Relaxed structures from a DFT study of these cases:
- the step along [1-11] on the (110) surface of WSi2; C11b structure, unreconstructed, one layer high, from the vicinal (2 1 -1) surface with terraces 5.9 Å wide
- the (2 1 -1) surface of WSi2; C11b structure, unreconstructed, vicinal to (110)

They can include metastable forms, forms that only their symmetry keeps from distorting, and reference structures, such as a clean host or a free molecule. Many lattices were held, and may come from another functional.

A slab (24 Si and 13 W atoms), relaxed in PBEsol:
37
Lattice="4.5187 0 0 -1.1098 6.3027 0 0 0 28.9" pbc="T T F"
W 0.012 3.257 6.189
Si 2.275 4.446 6.48
Si 0.036 5.683 6.923
W 3.394 0.592 7.474
Si 1.173 1.816 7.8
Si 3.387 3.041 8.333
W 1.148 4.27 8.869
Si 3.411 5.498 9.259
Si 2.269 0.406 9.723
W 0.012 1.628 10.225
Si 2.267 2.845 10.69
Si 0.012 4.066 11.161
W 2.275 5.288 11.645
Si 1.127 0.207 12.093
Si 3.399 1.422 12.562
W 1.138 2.643 13.041
Si 3.395 3.867 13.511
Si 1.147 5.081 13.979
W 0 0 14.45
Si 2.261 1.222 14.921
Si 0.014 2.436 15.389
W 2.271 3.66 15.859
Si 0.009 4.881 16.338
Si 2.282 6.096 16.807
W 1.134 1.014 17.255
Si 3.397 2.237 17.739
Si 1.141 3.458 18.21
W 3.397 4.675 18.675
Si 1.14 5.897 19.177
Si -0.002 0.805 19.641
W 2.261 2.033 20.031
Si 0.021 3.261 20.567
Si 2.235 4.487 21.1
W 0.015 5.711 21.426
Si 3.373 0.62 21.977
Si 1.134 1.856 22.42
W 3.397 3.046 22.711

A slab (16 Si and 9 W atoms), relaxed in PBEsol:
25
Lattice="4.5187 0 0 -1.1098 6.3027 0 0 0 23.3" pbc="T T F"
W 1.154 4.28 6.21
Si 3.418 5.468 6.501
Si 2.291 0.406 6.94
W 0.021 1.617 7.491
Si 2.318 2.839 7.822
Si 0.011 4.065 8.356
W 2.29 5.292 8.889
Si 1.145 0.216 9.28
Si 3.41 1.424 9.744
W 1.152 2.647 10.244
Si 3.403 3.861 10.717
Si 1.143 5.081 11.188
W 0 0 11.65
Si 2.266 1.221 12.112
Si 0.006 2.442 12.583
W 2.257 3.655 13.056
Si -0.001 4.878 13.556
Si 2.264 6.087 14.02
W 1.119 1.011 14.411
Si 3.398 2.238 14.944
Si 1.091 3.464 15.478
W 3.388 4.685 15.809
Si 1.117 5.897 16.36
Si -0.009 0.835 16.799
W 2.255 2.023 17.09

A slab (24 Si and 11 W atoms), relaxed in PBEsol:
35
Lattice="4.5187 0 0 -1.1098 6.3027 0 0 0 28" pbc="T T F"
Si 2.103 4.584 5.894
Si 0.055 5.741 6.519
W 3.425 0.607 7.115
Si 1.129 1.858 7.44
Si 3.418 3.049 7.729
W 1.154 4.272 8.38
Si 3.422 5.489 8.826
Si 2.276 0.43 9.308
W 0.024 1.634 9.824
Si 2.285 2.857 10.2
Si 0.025 4.06 10.697
W 2.275 5.285 11.187
Si 1.124 0.206 11.647
Si 3.396 1.423 12.122
W 1.143 2.645 12.599
Si 3.399 3.865 13.059
Si 1.151 5.08 13.523
W 0 0 14
Si 2.257 1.223 14.477
Si 0.01 2.438 14.941
W 2.266 3.658 15.401
Si 0.013 4.88 15.878
Si 2.285 6.097 16.353
W 1.133 1.018 16.813
Si 3.384 2.243 17.303
Si 1.124 3.446 17.8
W 3.385 4.668 18.176
Si 1.133 5.873 18.692
Si -0.014 0.813 19.174
W 2.255 2.03 19.62
Si -0.009 3.254 20.271
Si 2.28 4.445 20.56
W -0.016 5.696 20.885
Si 3.354 0.562 21.481
Si 1.306 1.719 22.106

A slab (18 Si and 8 W atoms), relaxed in PBEsol:
26
Lattice="4.5187 0 0 -1.1098 6.3027 0 0 0 23.7" pbc="T T F"
Si -0.163 3.77 5.859
Si 2.308 4.927 6.485
W 0.053 6.094 7.076
Si 3.384 1.044 7.402
Si 1.153 2.236 7.688
W 3.408 3.458 8.342
Si 1.158 4.674 8.794
Si 3.421 5.917 9.271
W 2.28 0.821 9.783
Si 0.022 2.045 10.169
Si 2.277 3.247 10.667
W 0.008 4.47 11.142
Si 2.273 5.693 11.611
Si 1.136 0.61 12.089
W 3.4 1.832 12.558
Si 1.131 3.056 13.033
Si 3.387 4.258 13.531
W 1.129 5.482 13.917
Si -0.012 0.385 14.429
Si 2.251 1.629 14.906
W 0.001 2.845 15.358
Si 2.255 4.067 16.012
Si 0.024 5.259 16.298
W 3.355 0.209 16.624
Si 1.101 1.376 17.215
Si 3.572 2.533 17.841

A slab (24 Si and 12 W atoms), relaxed in PBEsol:
36
Lattice="4.5187 0 0 -1.1098 6.3027 0 0 0 28.4" pbc="T T F"
Si 1.183 4.04 6.039
W 3.456 5.056 6.598
Si 2.256 0.04 6.94
Si 0.043 1.184 7.366
W 2.264 2.448 7.889
Si 0.011 3.637 8.277
Si 2.266 4.89 8.806
W 0.013 6.097 9.312
Si 3.385 1.016 9.723
Si 1.14 2.231 10.174
W 3.392 3.448 10.677
Si 1.134 4.669 11.148
Si 3.404 5.893 11.617
W 2.259 0.812 12.096
Si 0 2.034 12.549
Si 2.272 3.247 13.021
W 0.011 4.47 13.492
Si 2.273 5.694 13.968
Si 1.136 0.609 14.432
W 3.398 1.833 14.908
Si 1.136 3.056 15.379
Si 3.409 4.269 15.851
W 1.15 5.491 16.304
Si 0.005 0.41 16.783
Si 2.275 1.633 17.252
W 0.017 2.854 17.723
Si 2.269 4.072 18.226
Si 0.024 5.286 18.677
W 3.396 0.205 19.088
Si 1.143 1.413 19.594
Si 3.398 2.666 20.123
W 1.145 3.855 20.511
Si 3.366 5.119 21.034
Si 1.153 6.263 21.46
W -0.047 1.246 21.802
Si 2.226 2.263 22.361

A slab (18 Si and 9 W atoms), relaxed in PBEsol:
27
Lattice="4.5187 0 0 -1.1098 6.3027 0 0 0 24.2" pbc="T T F"
Si 3.451 3.224 6.059
W 1.206 4.249 6.608
Si 3.413 5.534 6.954
Si 2.311 0.374 7.381
W 0.013 1.639 7.902
Si 2.277 2.829 8.294
Si 0.014 4.08 8.819
W 2.278 5.287 9.324
Si 1.132 0.205 9.74
Si 3.406 1.42 10.19
W 1.139 2.64 10.693
Si 3.397 3.862 11.166
Si 1.145 5.082 11.639
W 0 0 12.1
Si 2.264 1.221 12.561
Si 0.011 2.441 13.034
W 2.27 3.663 13.507
Si 0.003 4.882 14.01
Si 2.276 6.097 14.46
W 1.131 1.016 14.876
Si 3.395 2.223 15.381
Si 1.132 3.474 15.906
W 3.396 4.664 16.298
Si 1.098 5.929 16.819
Si -0.005 0.769 17.246
W 2.203 2.054 17.592
Si -0.042 3.078 18.141
